Relaxed structures: Im-3m Fe(110) on Fm-3m NaCl(100)

8 cells of Fe(110) on 3 of NaCl(100), with [001] along [001]; the film is strained by +3.1% and −2.8% in the plane and −0.2% along its normal. The learned potential PET-MAD placed the film on the substrate, for up to three pairs of terminations. DFT then relaxed up to 6 Å on each side of the interface, with the rest of the substrate held and the rest of the film rigid, and the same atoms of each slab alone.

The interface (Cl21Fe48Na21), relaxed in r2SCAN+rVV10:
90
Lattice="3.9255 3.9255 0 -7.8509 3.9255 0 0 0 43.2" pbc="T T F"
Cl -1.96 1.96 6.721
Cl -5.885 5.886 6.721
Cl -1.96 5.886 6.721
Na -7.848 3.925 6.827
Na -3.922 3.925 6.827
Na 0.003 3.925 6.827
Na -1.952 1.968 9.535
Na -5.877 5.893 9.535
Na -1.952 5.893 9.535
Cl -7.848 3.925 9.566
Cl -3.923 3.925 9.566
Cl 0.003 3.925 9.566
Na 0 0 12.334
Cl -1.963 1.963 12.334
Cl 1.963 1.963 12.334
Na -3.925 3.925 12.334
Na 0 3.925 12.334
Cl -1.963 5.888 12.334
Cl 0 0 15.109
Na -1.963 1.963 15.109
Na 1.963 1.963 15.109
Cl -3.925 3.925 15.109
Cl 0 3.925 15.109
Na -1.963 5.888 15.109
Na 0 0 17.885
Cl -1.963 1.963 17.885
Cl 1.963 1.963 17.885
Na -3.925 3.925 17.885
Na 0 3.925 17.885
Cl -1.963 5.888 17.885
Na -5.881 5.882 20.631
Cl -0.001 0.002 20.679
Na -1.954 1.956 20.709
Cl -3.908 3.909 20.669
Cl -0.003 3.93 20.672
Na -1.964 5.891 20.703
Na -3.943 3.946 23.424
Na 0.025 3.905 23.415
Cl -5.886 5.888 23.357
Cl -1.937 5.865 23.497
Na -3.905 7.832 23.491
Cl -1.966 1.969 23.614
Fe 1.936 2.016 26.187
Fe -0.506 2.511 26.293
Fe -2.977 2.999 26.329
Fe -5.421 3.487 26.307
Fe 1.442 4.459 26.286
Fe -1.007 4.958 26.315
Fe -3.463 5.442 26.307
Fe -0.025 0.049 26.486
Fe -1.491 1.515 28.321
Fe -3.949 2.009 28.331
Fe 0.464 3.487 28.335
Fe -1.985 3.973 28.331
Fe -4.434 4.458 28.338
Fe -2.482 6.432 28.33
Fe 0.979 1.052 28.354
Fe 2.9 2.97 28.354
Fe -0.021 0.046 30.376
Fe 1.941 2.009 30.391
Fe -0.512 2.501 30.372
Fe -2.963 2.988 30.37
Fe -5.418 3.48 30.375
Fe 1.45 4.462 30.372
Fe -1.004 4.954 30.37
Fe -3.455 5.441 30.375
Fe 0.962 1.026 32.407
Fe -1.492 1.517 32.407
Fe -3.945 2.007 32.407
Fe 2.924 2.989 32.407
Fe 0.471 3.479 32.407
Fe -1.983 3.97 32.407
Fe -4.436 4.461 32.407
Fe -2.473 6.423 32.407
Fe -0.02 0.045 34.422
Fe 1.943 2.007 34.422
Fe -0.511 2.498 34.422
Fe -2.964 2.989 34.422
Fe -5.417 3.479 34.422
Fe 1.452 4.461 34.422
Fe -1.001 4.951 34.422
Fe -3.455 5.442 34.422
Fe 0.962 1.026 36.437
Fe -1.492 1.517 36.437
Fe -3.945 2.007 36.437
Fe 2.924 2.989 36.437
Fe 0.471 3.479 36.437
Fe -1.983 3.97 36.437
Fe -4.436 4.461 36.437
Fe -2.473 6.423 36.437

The strained slab of Im-3m Fe(110) alone (Fe48), relaxed in r2SCAN+rVV10:
48
Lattice="3.9255 3.9255 0 -7.8509 3.9255 0 0 0 24" pbc="T T F"
Fe 0.009 0.028 6.954
Fe 1.972 1.991 6.954
Fe -0.482 2.481 6.954
Fe -2.935 2.972 6.954
Fe -5.389 3.463 6.954
Fe 1.481 4.444 6.954
Fe -0.972 4.935 6.954
Fe -3.426 5.426 6.954
Fe 0.99 1.009 8.956
Fe -1.463 1.5 8.956
Fe -3.917 1.991 8.956
Fe 2.953 2.972 8.956
Fe 0.499 3.463 8.956
Fe -1.954 3.954 8.956
Fe -4.407 4.444 8.956
Fe -2.445 6.407 8.956
Fe 0.009 0.028 10.988
Fe 1.972 1.991 10.988
Fe -0.482 2.482 10.988
Fe -2.935 2.972 10.988
Fe -5.389 3.463 10.988
Fe 1.481 4.444 10.988
Fe -0.972 4.935 10.988
Fe -3.426 5.426 10.988
Fe 0.99 1.009 13.008
Fe -1.463 1.5 13.008
Fe -3.917 1.991 13.008
Fe 2.953 2.972 13.008
Fe 0.5 3.463 13.008
Fe -1.954 3.954 13.008
Fe -4.407 4.444 13.008
Fe -2.445 6.407 13.008
Fe 0.009 0.028 15.022
Fe 1.972 1.991 15.022
Fe -0.482 2.481 15.022
Fe -2.935 2.972 15.022
Fe -5.389 3.463 15.022
Fe 1.481 4.444 15.022
Fe -0.972 4.935 15.022
Fe -3.426 5.426 15.022
Fe 0.99 1.009 17.037
Fe -1.463 1.5 17.037
Fe -3.917 1.991 17.037
Fe 2.953 2.972 17.037
Fe 0.5 3.463 17.037
Fe -1.954 3.954 17.037
Fe -4.407 4.444 17.037
Fe -2.445 6.407 17.037
